Relaxed point defects in SiC (F-43m)

Each is one defect in a periodic cell, named by the atoms that it adds and removes. Nearby atoms may have rearranged, and its site needn't be the most stable one. Unless it was free, the lattice is the bulk crystal's, which may come from another functional.

One interstitial O atom (C36OSi36, charge -2), relaxed in r2SCAN:
73
Lattice="0 -4.3563 8.7126 8.7126 0 4.3563 -4.3563 8.7126 0" pbc="T T T"
Si -4.353 8.704 0.004
C 1.099 1.085 1.076
C -1.088 3.267 1.087
Si 2.17 0.004 2.19
Si -0.003 2.172 2.152
Si -2.182 4.349 2.184
Si 2.184 4.355 2.186
Si 0 6.542 2.169
C -1.091 1.08 3.126
C -1.087 5.46 3.249
C 1.077 -1.082 3.273
C 3.275 1.094 3.251
C 1.089 3.265 3.267
C 3.26 5.443 3.28
C 1.09 7.622 3.267
Si 4.348 0.001 4.349
Si 6.529 2.188 4.348
Si -2.188 6.541 4.348
Si -0.059 0.051 4.41
Si -2.121 2.122 4.411
Si 2.211 2.178 4.355
Si 0.001 4.386 4.352
Si 4.373 4.36 4.352
Si 2.183 6.529 4.359
C 3.28 -1.108 5.442
O -1.09 1.087 5.444
C 1.228 1.086 5.436
C 5.429 1.086 5.429
C 3.283 3.278 5.439
C -1.083 3.406 5.441
C -3.268 5.444 5.444
C 1.105 5.454 5.444
C 3.269 7.606 5.436
C 5.437 5.449 5.458
Si -0.006 -2.205 6.534
Si 2.203 -0.001 6.526
Si 6.532 -0.002 6.503
Si -0.054 2.122 6.473
Si 4.364 2.182 6.541
Si 2.176 4.34 6.531
Si -2.172 4.381 6.53
Si 0.009 6.529 6.535
Si 4.354 6.536 6.548
C 1.088 -1.09 7.622
C 5.446 -1.091 7.624
C 3.267 1.086 7.621
C -3.264 3.265 7.622
C 1.078 3.258 7.61
C 5.456 3.257 7.63
C 3.263 5.425 7.611
C -1.087 5.457 7.632
C -1.087 1.098 7.761
Si 2.179 -2.18 8.711
Si 6.534 -2.214 8.71
Si 0 0.007 8.736
Si 4.332 0.001 8.718
Si -2.178 2.179 8.745
Si 2.171 2.184 8.7
Si -0.002 4.344 8.703
Si 4.365 4.347 8.706
C 5.428 -3.282 9.796
C 7.615 -1.232 9.803
C 3.256 -1.101 9.803
C 1.107 1.09 9.814
C 5.306 1.09 9.806
C -1.094 3.285 9.812
C 3.253 3.282 9.801
Si 6.591 0.057 10.835
Si 4.368 -2.171 10.887
Si 4.327 2.181 10.89
Si 2.172 4.363 10.888
C 7.621 -3.283 11.996
C 5.453 -1.08 11.969

One interstitial O atom (C36OSi36), loosely relaxed in r2SCAN:
73
Lattice="0 -4.3563 8.7126 8.7126 0 4.3563 -4.3563 8.7126 0" pbc="T T T"
Si -4.332 8.702 0.021
C 1.108 1.089 1.101
C -1.058 3.268 1.106
Si -2.161 4.403 2.142
Si 2.196 0.004 2.189
Si 0.015 2.174 2.194
Si 2.209 4.373 2.2
Si 0.023 6.549 2.187
C 1.098 -1.082 3.273
C -1.101 1.102 3.268
C 3.28 1.106 3.272
C 1.101 3.278 3.269
C -1.071 5.458 3.26
C 3.285 5.468 3.277
C 1.1 7.642 3.277
Si -0.009 -0.005 4.373
Si 4.362 0.012 4.364
Si 6.565 2.148 4.406
Si 2.179 2.19 4.355
Si 0.008 4.364 4.358
Si 4.381 4.387 4.357
Si -2.161 6.535 4.357
Si 2.184 6.549 4.37
C 3.274 -1.082 5.449
C 1.076 1.091 5.431
C -1.091 3.255 5.432
C 3.266 3.296 5.423
C -3.213 5.406 5.44
C 5.461 5.48 5.43
C 5.447 1.088 5.464
C 1.089 5.461 5.451
C 3.272 7.633 5.458
Si 4.366 -2.165 6.549
Si 2.156 0.007 6.508
Si 0 2.166 6.531
Si 4.347 2.214 6.508
Si -2.148 4.338 6.529
Si 2.181 4.376 6.532
Si 4.367 6.552 6.536
Si 0.095 -2.258 6.56
Si 6.537 0.012 6.552
C 5.436 3.36 7.533
C 1.129 -1.103 7.644
C 3.202 1.127 7.556
C -3.244 3.259 7.618
C 1.082 3.286 7.612
C -1.076 5.445 7.627
C 3.264 5.474 7.618
C 5.449 -1.061 7.656
C -0.979 1.066 7.73
Si 4.255 0.041 8.628
Si 6.494 2.279 8.616
Si 2.206 -2.186 8.729
Si 6.553 -2.165 8.745
Si -2.149 2.176 8.714
Si 2.167 2.208 8.701
Si 0.011 4.37 8.716
Si 4.361 4.387 8.691
Si 0.087 -0.007 8.782
C 5.153 1.373 9.54
C 5.444 -3.244 9.812
C 3.285 -1.07 9.811
C 1.141 1.106 9.838
C -1.071 3.277 9.806
C 3.224 3.337 9.782
C 7.757 -1.216 9.852
O 6.324 0.727 9.965
Si 4.377 -2.157 10.894
Si 4.283 2.274 10.887
Si 2.169 4.391 10.898
Si 6.823 -0.231 11.129
C 7.652 -3.285 12.005
C 5.48 -1.112 12.026

One interstitial O atom (C36OSi36, charge -1, atomic moments summing to 0.7 μB), relaxed in r2SCAN:
73
Lattice="0 -4.3563 8.7126 8.7126 0 4.3563 -4.3563 8.7126 0" pbc="T T T"
C 1.089 1.088 1.087
C -1.091 3.269 1.084
Si 2.174 -0.002 2.183
Si 0.015 2.187 2.172
Si -2.182 4.357 2.182
Si 2.182 4.358 2.185
Si -0.002 6.541 2.167
C -1.104 1.105 3.178
C 3.284 1.088 3.249
C -1.088 5.462 3.249
C 1.081 -1.084 3.269
C 1.094 3.273 3.275
C 3.254 5.45 3.284
C 1.09 7.62 3.267
Si 4.369 4.359 4.349
Si -0.022 0.015 4.437
Si 4.355 -0.004 4.352
Si 8.71 -0.006 4.365
Si -2.161 2.164 4.426
Si 2.224 2.179 4.351
Si 6.529 2.179 4.35
Si 0.002 4.394 4.354
Si -2.183 6.538 4.354
Si 2.178 6.534 4.366
C 3.283 -1.107 5.443
O -1.085 1.066 5.446
C 1.237 1.088 5.434
C 5.439 1.086 5.443
C 3.287 3.277 5.437
C -1.084 3.404 5.443
C -3.265 5.443 5.443
C 1.103 5.456 5.448
C 5.445 5.451 5.444
C 3.266 7.618 5.45
Si -0.006 -2.219 6.535
Si 2.214 -0.002 6.527
Si 6.52 -0.015 6.529
Si -0.012 2.158 6.457
Si 4.362 2.182 6.543
Si 2.182 4.344 6.524
Si -2.173 4.386 6.533
Si 0.007 6.528 6.54
Si 4.355 6.533 6.543
C 1.093 -1.097 7.611
C 5.442 -1.095 7.636
C 3.268 1.088 7.623
C -3.273 3.274 7.616
C 1.085 3.264 7.61
C 5.45 3.267 7.627
C 3.267 5.424 7.606
C -1.09 5.457 7.635
C -1.085 1.098 7.709
Si 2.178 -2.181 8.715
Si 6.534 -2.227 8.706
Si 0.017 -0.01 8.715
Si 4.325 0.001 8.719
Si -2.193 2.188 8.721
Si 2.174 2.186 8.699
Si -0.003 4.347 8.701
Si 4.36 4.352 8.708
C 5.428 -3.286 9.795
C 7.616 -1.246 9.8
C 3.251 -1.098 9.805
C 1.096 1.092 9.801
C 5.302 1.095 9.808
C -1.093 3.273 9.798
C 3.25 3.284 9.8
Si 6.554 0.016 10.81
Si 4.365 -2.177 10.879
Si 4.315 2.185 10.892
Si 2.169 4.361 10.889
C 7.62 -3.285 11.997
C 5.449 -1.086 11.97

One interstitial S atom (C36SSi36, charge -2), loosely relaxed in r2SCAN:
73
Lattice="0 -4.3563 8.7126 8.7126 0 4.3563 -4.3563 8.7126 0" pbc="T T T"
Si 0.018 0.007 0.015
C 1.106 1.096 1.107
C -1.06 3.248 1.137
Si -2.158 4.402 2.132
Si 2.192 -0.008 2.186
Si 0.02 2.183 2.214
Si 0.027 6.562 2.165
C -1.071 5.474 3.235
C 1.093 -1.087 3.259
C -1.105 1.09 3.281
C 3.268 1.087 3.268
C 1.115 3.287 3.265
C 3.306 5.476 3.254
C 1.096 7.643 3.265
Si 2.181 2.191 4.345
Si 0.018 4.39 4.331
Si 4.393 4.366 4.329
Si -2.168 6.541 4.338
Si 2.203 6.568 4.346
Si -0.022 -0.018 4.362
Si 4.359 -0.001 4.358
Si 6.574 2.128 4.422
C 3.269 -1.093 5.43
C 1.064 1.085 5.417
C -1.07 3.317 5.397
C 3.266 3.287 5.412
C -3.23 5.425 5.428
C 1.108 5.47 5.424
C 5.467 5.477 5.401
C 5.452 1.061 5.48
C 3.277 7.639 5.454
Si 4.364 -2.172 6.527
Si 2.15 -0.009 6.494
Si 0.004 2.187 6.527
Si 4.344 2.205 6.505
Si -2.147 4.365 6.517
Si 2.188 4.365 6.514
Si 4.365 6.553 6.52
Si 0.066 -2.239 6.561
Si 6.535 -0.012 6.56
C 3.195 1.111 7.537
C 5.428 3.365 7.524
C 1.154 -1.123 7.629
C 5.44 -1.093 7.63
C -3.268 3.33 7.609
C 1.099 3.293 7.595
C -1.065 5.443 7.618
C 3.261 5.468 7.589
C -0.871 1.092 7.809
Si 4.25 -0.008 8.6
Si 6.505 2.297 8.587
Si 2.217 -2.186 8.72
Si 6.536 -2.179 8.711
Si -2.142 2.197 8.682
Si 2.171 2.214 8.688
Si 0.011 4.354 8.701
Si 4.348 4.394 8.678
Si 0.115 -0.059 8.797
C 5.067 1.375 9.413
C 5.431 -3.246 9.802
C 7.722 -1.231 9.773
C 3.286 -1.08 9.806
C 1.164 1.101 9.844
C -1.075 3.287 9.8
C 3.198 3.373 9.764
S 6.251 1.119 10.594
Si 4.256 2.314 10.849
Si 4.364 -2.17 10.901
Si 2.227 0.013 10.906
Si 2.156 4.395 10.891
Si 6.981 -0.538 11.326
C 7.636 -3.298 11.996
C 5.429 -1.219 12.079

One interstitial S atom (C36SSi36), loosely relaxed in r2SCAN:
73
Lattice="0 -4.3563 8.7126 8.7126 0 4.3563 -4.3563 8.7126 0" pbc="T T T"
Si 0.023 0.027 0.02
C 1.112 1.097 1.11
C -1.055 3.246 1.122
Si -2.157 4.411 2.125
Si 2.193 -0.004 2.183
Si 0.026 2.171 2.21
Si 0.029 6.552 2.169
C -1.07 5.471 3.236
C 1.088 -1.086 3.259
C -1.105 1.088 3.282
C 3.269 1.087 3.271
C 1.112 3.283 3.267
C 3.312 5.473 3.255
C 1.102 7.646 3.267
Si -2.204 2.305 4.216
Si 2.179 2.183 4.35
Si 0.026 4.399 4.333
Si 4.396 4.377 4.338
Si -2.164 6.538 4.334
Si -0.014 -0.009 4.367
Si 4.359 -0.001 4.364
Si 2.203 6.56 4.352
Si 6.552 2.096 4.46
C 3.267 -1.092 5.437
C 1.069 1.079 5.419
C -1.066 3.318 5.396
C 3.268 3.288 5.41
C -3.216 5.411 5.411
C 1.109 5.472 5.426
C 5.466 5.478 5.403
C 3.28 7.646 5.447
C 5.438 1.049 5.498
Si 0.103 -2.275 6.539
Si 2.151 -0.002 6.498
Si 0.003 2.165 6.515
Si 4.338 2.202 6.506
Si -2.143 4.369 6.513
Si 2.183 4.37 6.508
Si 0.012 6.538 6.526
Si 4.365 6.548 6.513
Si 6.533 -0.013 6.562
C 3.193 1.109 7.545
C 5.43 3.37 7.511
C 1.137 -1.126 7.635
C 5.448 -1.091 7.643
C -3.27 3.336 7.609
C 1.082 3.286 7.595
C -1.064 5.448 7.617
C 3.259 5.468 7.588
C -0.881 1.037 7.802
Si 4.26 0.004 8.611
Si 2.218 -2.197 8.727
Si 6.532 -2.196 8.716
Si -2.153 2.182 8.686
Si 2.165 2.208 8.689
Si 0.009 4.364 8.701
Si 4.348 4.396 8.671
Si 0.134 -0.042 8.819
C 5.066 1.403 9.408
C 5.428 -3.246 9.801
C 7.736 -1.243 9.798
C 3.293 -1.077 9.814
C -1.071 3.279 9.792
C 3.189 3.38 9.766
C 1.169 1.104 9.852
S 6.245 1.172 10.578
Si 4.247 2.317 10.846
Si 4.365 -2.186 10.898
Si 2.229 0.018 10.914
Si 2.151 4.41 10.89
Si 6.902 -0.496 11.244
C 7.637 -3.265 11.999
C 5.455 -1.228 12.094

One interstitial S atom (C36SSi36, charge +2), loosely relaxed in r2SCAN:
73
Lattice="0 -4.3563 8.7126 8.7126 0 4.3563 -4.3563 8.7126 0" pbc="T T T"
S -0.308 0.792 0.257
C 1.162 1.312 1.116
C -1.095 3.356 1.084
Si 2.176 0.012 2.162
Si -0.008 2.313 2.234
Si -2.17 4.417 2.196
Si 0.011 6.567 2.179
C -1.068 1.133 3.235
C 3.247 1.13 3.242
C 1.074 -1.068 3.257
C 1.103 3.354 3.296
C -1.085 5.491 3.271
C 3.281 5.528 3.294
C 1.102 7.658 3.289
Si 4.346 0.046 4.348
Si 0.006 0.059 4.333
Si -2.168 2.203 4.333
Si 2.179 2.226 4.351
Si 6.461 2.32 4.358
Si -0.035 4.372 4.372
Si 4.335 4.387 4.362
Si 2.034 6.456 4.387
Si -2.161 6.575 4.361
Si 4.339 7.496 4.375
C 3.275 -1.047 5.439
C 1.1 1.132 5.423
C 5.447 1.134 5.418
C -1.102 3.278 5.442
C 3.269 3.307 5.447
C 5.427 5.515 5.429
C 1.014 5.408 5.476
C -3.253 5.474 5.452
C 3.096 7.316 5.639
Si 0.051 -2.058 6.453
Si 4.348 -2.148 6.534
Si 6.541 0.034 6.518
Si 2.198 0.061 6.513
Si 0.015 2.202 6.519
Si 4.363 2.219 6.531
Si -2.158 4.393 6.53
Si 2.164 4.36 6.556
Si 4.334 6.444 6.686
C -3.126 3.097 7.5
C 5.445 -1.069 7.61
C 1.126 -1.036 7.599
C -1.03 1.065 7.595
C 3.28 1.13 7.615
C 1.084 3.281 7.633
C 5.455 3.307 7.617
C -1.086 5.472 7.635
C 3.251 5.39 7.71
Si 2.247 -2.073 8.671
Si 6.534 -2.15 8.717
Si 0.041 0.029 8.7
Si 4.372 0.022 8.676
Si -2.045 2.122 8.692
Si 2.186 2.206 8.707
Si 0.015 4.388 8.714
Si 4.372 4.354 8.751
C 5.47 1.077 9.735
C 5.452 -3.232 9.821
C 3.292 -1.02 9.799
C 7.632 -1.03 9.755
C 1.102 1.129 9.801
C -1.082 3.29 9.786
C 3.29 3.273 9.827
Si 4.386 2.12 10.774
Si 4.349 -2.132 10.885
Si 6.549 0.028 10.861
Si 2.178 0.052 10.881
Si 2.189 4.379 10.888
C 7.577 -3.01 11.872
C 5.405 -1.001 11.962

One interstitial S atom (C36SSi36, charge -1, atomic moments summing to 0.3 μB), loosely relaxed in r2SCAN:
73
Lattice="0 -4.3563 8.7126 8.7126 0 4.3563 -4.3563 8.7126 0" pbc="T T T"
Si 0.02 0.015 0.016
C 1.106 1.095 1.109
C -1.057 3.247 1.134
Si -2.157 4.41 2.128
Si 2.192 -0.003 2.185
Si 0.024 2.178 2.213
Si 0.028 6.556 2.164
C -1.07 5.474 3.236
C 1.09 -1.085 3.26
C -1.105 1.092 3.282
C 3.267 1.087 3.271
C 1.115 3.287 3.268
C 3.31 5.475 3.253
C 1.097 7.643 3.267
Si -2.207 2.3 4.226
Si 2.18 2.186 4.349
Si 0.022 4.397 4.333
Si 4.395 4.372 4.332
Si -2.169 6.538 4.337
Si 2.205 6.563 4.348
Si -0.021 -0.012 4.365
Si 4.36 0.002 4.362
Si 6.567 2.117 4.433
C 3.267 -1.092 5.433
C 1.065 1.084 5.418
C -1.068 3.318 5.397
C 3.268 3.288 5.412
C -3.227 5.422 5.424
C 1.11 5.473 5.425
C 5.466 5.479 5.401
C 5.451 1.058 5.486
C 3.278 7.643 5.453
Si 2.149 -0.003 6.497
Si 0.003 2.177 6.524
Si 4.344 2.201 6.504
Si -2.148 4.367 6.514
Si 2.187 4.37 6.51
Si 0.008 6.537 6.526
Si 4.367 6.549 6.517
Si 0.075 -2.253 6.554
Si 6.534 -0.01 6.562
C 3.195 1.11 7.541
C 5.43 3.368 7.516
C 1.149 -1.125 7.632
C 5.442 -1.093 7.635
C -3.269 3.332 7.609
C 1.094 3.291 7.595
C -1.067 5.444 7.617
C 3.262 5.467 7.588
C -0.876 1.074 7.806
Si 4.256 -0.001 8.606
Si 2.216 -2.194 8.724
Si 6.535 -2.188 8.712
Si -2.146 2.191 8.684
Si 2.167 2.207 8.689
Si 0.01 4.359 8.7
Si 4.35 4.396 8.675
Si 0.118 -0.051 8.802
C 5.069 1.386 9.412
C 5.429 -3.247 9.8
C 7.726 -1.235 9.78
C 3.29 -1.081 9.809
C 1.164 1.099 9.846
C -1.073 3.286 9.799
C 3.194 3.375 9.762
S 6.25 1.135 10.588
Si 4.254 2.313 10.845
Si 4.364 -2.181 10.9
Si 2.229 0.017 10.908
Si 2.152 4.4 10.889
Si 6.955 -0.527 11.299
C 7.635 -3.291 11.997
C 5.436 -1.223 12.083

One interstitial S atom (C36SSi36, charge +1, atomic moments summing to 0.4 μB), loosely relaxed in r2SCAN:
73
Lattice="0 -4.3563 8.7126 8.7126 0 4.3563 -4.3563 8.7126 0" pbc="T T T"
S -0.271 0.889 0.29
C 1.195 1.352 1.145
C -1.085 3.358 1.098
Si 2.178 0.016 2.163
Si -2.174 4.402 2.201
Si -0.002 6.561 2.18
Si -0.001 2.325 2.253
C 1.08 -1.067 3.247
C -1.066 1.129 3.235
C 3.253 1.131 3.247
C 1.099 3.353 3.312
C -1.086 5.479 3.28
C 3.27 5.479 3.282
C 1.076 7.643 3.288
Si 4.109 7.696 4.137
Si 4.348 0.041 4.348
Si 0.01 0.055 4.324
Si -2.168 2.192 4.341
Si 2.181 2.224 4.358
Si 6.461 2.335 4.365
Si -0.033 4.372 4.384
Si 4.34 4.387 4.37
Si 2.045 6.449 4.381
Si -2.164 6.571 4.357
C 3.274 -1.053 5.442
C 1.099 1.128 5.427
C 5.456 1.13 5.419
C -1.105 3.272 5.446
C 3.271 3.296 5.454
C 1.018 5.403 5.481
C -3.254 5.471 5.456
C 5.449 5.462 5.454
C 3.122 7.327 5.601
Si 0.055 -2.045 6.45
Si 4.353 -2.157 6.536
Si 6.555 0.013 6.508
Si 2.201 0.059 6.515
Si 0.007 2.197 6.529
Si 4.369 2.213 6.537
Si -2.17 4.374 6.544
Si 2.171 4.359 6.56
Si 4.352 6.453 6.624
C -3.141 3.09 7.521
C 5.452 -1.078 7.608
C 1.132 -1.032 7.603
C -1.046 1.07 7.607
C 3.284 1.122 7.616
C 1.084 3.276 7.635
C 5.461 3.291 7.628
C -1.087 5.465 7.639
C 3.266 5.4 7.69
Si 6.545 -2.162 8.715
Si 2.263 -2.064 8.675
Si 0.034 0.034 8.705
Si 4.383 0.016 8.677
Si -2.103 2.124 8.712
Si 2.186 2.2 8.708
Si 0.017 4.379 8.725
Si 4.372 4.353 8.742
C 7.636 -1.026 9.747
C 5.472 1.069 9.739
C 5.475 -3.251 9.835
C 3.307 -1.024 9.796
C 1.102 1.122 9.806
C -1.094 3.287 9.788
C 3.292 3.263 9.808
Si 4.38 2.11 10.784
Si 4.363 -2.139 10.885
Si 2.184 0.038 10.887
Si 6.55 0.025 10.867
Si 2.229 4.347 10.934
C 7.573 -2.955 11.874
C 5.404 -1.004 11.964

One interstitial Cl atom (C36ClSi36, charge -1), relaxed in r2SCAN:
73
Lattice="0 -4.3563 8.7126 8.7126 0 4.3563 -4.3563 8.7126 0" pbc="T T T"
Si -4.352 8.7 0.011
C 1.105 1.08 1.07
C -1.09 3.264 1.085
Si 0.007 2.173 2.135
Si -2.174 4.375 2.146
Si 2.192 0.004 2.16
Si 2.191 4.353 2.188
Si 0.01 6.544 2.161
C -1.093 1.073 3.067
C 1.141 -1.148 3.209
C 3.263 1.077 3.25
C -1.074 5.452 3.23
C 1.089 3.261 3.261
C 3.256 5.443 3.285
C 1.089 7.621 3.268
Si 0.075 -0.094 4.272
Si 4.339 -0.01 4.348
Si 2.215 2.181 4.339
Si 0.019 4.4 4.338
Si -2.157 6.506 4.349
Si 6.529 2.155 4.383
Si 4.343 4.366 4.369
Si 2.181 6.53 4.358
C 3.282 -1.125 5.441
Cl -1.093 1.096 5.437
C 1.279 1.078 5.434
C 5.41 1.072 5.437
C 3.26 3.282 5.437
C -1.078 3.467 5.438
C -3.266 5.446 5.442
C 1.11 5.459 5.444
C 5.434 5.451 5.434
C 3.268 7.599 5.432
Si 0 -2.221 6.55
Si 2.219 -0.016 6.532
Si 6.519 -0.02 6.49
Si 4.327 2.175 6.514
Si -2.174 4.399 6.541
Si 2.194 4.372 6.525
Si 0.013 6.525 6.537
Si 4.349 6.516 6.516
Si 0.088 2.262 6.611
C 1.091 -1.092 7.624
C 5.441 -1.091 7.629
C 3.265 1.088 7.624
C -3.26 3.272 7.622
C 5.388 3.324 7.562
C 3.262 5.446 7.607
C -1.081 5.462 7.639
C 1.145 3.323 7.676
C -1.08 1.099 7.812
Si 6.449 2.267 8.623
Si 2.181 -2.182 8.713
Si 6.518 -2.219 8.708
Si 4.315 -0.008 8.716
Si -2.181 2.194 8.749
Si 2.206 2.184 8.733
Si -0.002 4.375 8.728
Si 4.34 4.384 8.713
Si 0.016 0.001 8.752
C 5.425 -3.274 9.814
C 7.613 -1.282 9.812
C 3.253 -1.108 9.807
C 1.123 1.092 9.816
C 5.25 1.092 9.811
C -1.079 3.288 9.802
C 3.262 3.302 9.814
Si 4.337 -2.196 10.887
Si 4.315 2.194 10.907
Si 2.17 4.37 10.901
Si 6.454 -0.08 10.978
C 7.62 -3.286 12.012
C 5.39 -1.145 12.033

One interstitial Cl atom (C36ClSi36, charge +1), loosely relaxed in r2SCAN:
73
Lattice="0 -4.3563 8.7126 8.7126 0 4.3563 -4.3563 8.7126 0" pbc="T T T"
Si 0.027 0.008 0.015
C 1.112 1.089 1.102
C -1.055 3.25 1.117
Si -2.157 4.417 2.124
Si 2.195 0 2.185
Si 0.029 2.168 2.202
Si 0.031 6.551 2.179
C -1.068 5.462 3.243
C 1.092 -1.084 3.263
C -1.108 1.088 3.28
C 3.275 1.092 3.27
C 1.109 3.278 3.264
C 3.31 5.472 3.25
C 1.103 7.647 3.269
Si -2.207 2.333 4.167
Si 2.183 2.185 4.345
Si 0.02 4.378 4.339
Si 4.392 4.382 4.349
Si -2.159 6.536 4.337
Si 0.001 -0.003 4.364
Si 4.357 -0.002 4.363
Si 2.195 6.556 4.354
Si 6.552 2.092 4.464
C 3.27 -1.093 5.44
C 1.084 1.083 5.423
C -1.08 3.273 5.404
C 3.264 3.293 5.408
C -3.215 5.407 5.411
C 1.1 5.463 5.427
C 5.465 5.483 5.41
C 3.277 7.641 5.444
C 5.436 1.051 5.494
Si 0.112 -2.276 6.536
Si 2.162 -0.002 6.5
Si 0.04 2.171 6.525
Si 4.333 2.206 6.495
Si -2.146 4.352 6.511
Si 2.183 4.377 6.51
Si 0.008 6.533 6.526
Si 4.365 6.555 6.517
Si 6.533 -0.016 6.555
C 5.415 3.379 7.498
C 1.135 -1.119 7.635
C 5.447 -1.087 7.642
C 3.203 1.119 7.555
C -3.266 3.291 7.595
C 1.086 3.293 7.6
C -1.072 5.441 7.614
C 3.259 5.479 7.591
C -0.892 1.037 7.79
Si 4.258 -0.004 8.607
Si 2.216 -2.199 8.726
Si 6.53 -2.189 8.718
Si -2.144 2.19 8.721
Si 2.159 2.211 8.69
Si 0.007 4.368 8.703
Si 4.343 4.406 8.666
Si 0.141 -0.034 8.824
C 5.069 1.428 9.411
C 5.426 -3.239 9.8
C 7.733 -1.22 9.806
C 3.293 -1.073 9.812
C -1.065 3.281 9.801
C 3.176 3.393 9.754
C 1.167 1.108 9.853
Cl 6.229 1.102 10.561
Si 4.197 2.344 10.844
Si 4.366 -2.181 10.896
Si 2.223 0.014 10.914
Si 2.141 4.416 10.889
Si 6.956 -0.524 11.298
C 7.642 -3.267 11.996
C 5.464 -1.207 12.087

One interstitial Cl atom (C36ClSi36, atomic moments summing to 0.3 μB), loosely relaxed in r2SCAN:
73
Lattice="0 -4.3563 8.7126 8.7126 0 4.3563 -4.3563 8.7126 0" pbc="T T T"
Si -4.334 8.708 0.012
C 1.11 1.087 1.1
C -1.054 3.25 1.136
Si -2.158 4.412 2.125
Si 2.197 0 2.187
Si 0.025 2.169 2.206
Si 0.027 6.55 2.176
C -1.074 5.465 3.244
C 3.307 5.477 3.249
C 1.094 -1.083 3.261
C -1.109 1.086 3.28
C 3.273 1.093 3.27
C 1.113 3.28 3.262
C 1.097 7.642 3.266
Si 2.184 2.189 4.345
Si 0.017 4.377 4.334
Si 4.393 4.377 4.34
Si -2.165 6.539 4.341
Si -0.007 -0.009 4.364
Si 4.361 0.002 4.359
Si 6.572 2.113 4.435
Si 2.194 6.558 4.353
C 3.271 -1.089 5.435
C 1.081 1.086 5.421
C -1.083 3.277 5.401
C 3.263 3.295 5.41
C -3.228 5.418 5.423
C 1.098 5.462 5.427
C 5.466 5.484 5.407
C 5.447 1.063 5.481
C 3.276 7.635 5.451
Si 2.161 -0.002 6.5
Si 0.034 2.18 6.528
Si 4.339 2.208 6.492
Si -2.152 4.353 6.511
Si 2.186 4.376 6.514
Si 0.006 6.535 6.525
Si 4.365 6.553 6.522
Si 0.082 -2.253 6.556
Si 6.531 -0.013 6.551
C 3.207 1.12 7.549
C 5.414 3.379 7.506
C 1.157 -1.121 7.634
C 5.441 -1.086 7.635
C -3.262 3.289 7.596
C 1.092 3.296 7.598
C -1.071 5.435 7.612
C 3.257 5.478 7.592
C -0.892 1.076 7.788
Si 6.503 2.326 8.531
Si 4.255 -0.004 8.606
Si 2.22 -2.197 8.722
Si 6.533 -2.178 8.718
Si -2.136 2.196 8.716
Si 2.159 2.21 8.685
Si 0.011 4.366 8.705
Si 4.341 4.408 8.673
Si 0.119 -0.048 8.799
C 5.072 1.42 9.415
C 5.427 -3.237 9.802
C 7.723 -1.21 9.789
C 3.289 -1.073 9.811
C 1.157 1.102 9.842
C -1.066 3.286 9.806
C 3.177 3.385 9.751
Cl 6.233 1.062 10.569
Si 4.206 2.342 10.843
Si 4.368 -2.171 10.903
Si 2.22 0.018 10.908
Si 2.143 4.408 10.889
Si 7.026 -0.565 11.367
C 7.642 -3.302 11.995
C 5.449 -1.198 12.078

One interstitial F atom (C36FSi36, charge +1), loosely relaxed in r2SCAN:
73
Lattice="0 -4.3563 8.7126 8.7126 0 4.3563 -4.3563 8.7126 0" pbc="T T T"
F 0.363 0.961 0.439
C -1.062 3.245 1.099
C 1.423 1.407 1.419
Si -2.179 4.346 2.177
Si 2.19 4.387 2.193
Si -0.02 6.513 2.167
Si 2.261 -0.025 2.261
Si 0.036 2.308 2.325
C 1.059 7.605 3.248
C 1.082 -1.086 3.258
C -1.057 1.101 3.261
C 3.306 1.118 3.305
C -1.099 5.438 3.271
C 3.273 5.454 3.27
C 1.12 3.355 3.362
Si 6.535 2.158 4.35
Si 0.007 0.004 4.363
Si 4.371 0 4.372
Si -2.164 2.193 4.356
Si 2.194 2.199 4.396
Si -0.013 4.39 4.404
Si 4.364 4.356 4.36
Si -2.186 6.529 4.355
Si 2.113 6.481 4.35
C 3.261 -1.09 5.441
C -3.281 5.439 5.434
C 5.45 5.439 5.444
C 3.216 7.564 5.422
C 1.089 1.092 5.452
C 5.455 1.087 5.45
C -1.098 3.279 5.46
C 3.28 3.281 5.463
C 1.064 5.45 5.479
Si -0.015 -2.203 6.521
Si 4.351 -2.159 6.543
Si 2.174 -0.004 6.532
Si 6.549 0.015 6.522
Si -0.004 2.182 6.537
Si 4.361 2.18 6.536
Si -2.201 4.372 6.53
Si 2.176 4.361 6.545
Si 4.36 6.523 6.521
C 1.088 -1.113 7.641
C 5.459 -1.071 7.613
C -1.087 1.091 7.628
C 3.269 1.084 7.614
C -3.288 3.216 7.571
C 1.078 3.27 7.62
C 5.449 3.262 7.623
C -1.117 5.46 7.63
C 3.266 5.452 7.621
Si 6.533 -2.17 8.702
Si 2.31 -2.053 8.735
Si 0.002 -0.006 8.715
Si 4.399 0.035 8.698
Si -2.192 2.167 8.712
Si 2.164 2.164 8.691
Si -0.027 4.36 8.689
Si 4.348 4.351 8.7
C 5.394 -3.255 9.75
C 7.626 -1.088 9.801
C 3.348 -1.002 9.826
C 1.086 1.081 9.799
C 5.479 1.091 9.779
C 3.247 3.248 9.771
C -1.106 3.267 9.79
Si 4.35 2.129 10.823
Si 2.079 4.334 10.79
Si 4.383 -2.154 10.898
Si 6.549 0.004 10.892
C 7.491 -3.318 11.846
C 5.468 -1.08 11.989
Si 4.028 4.036 12.738
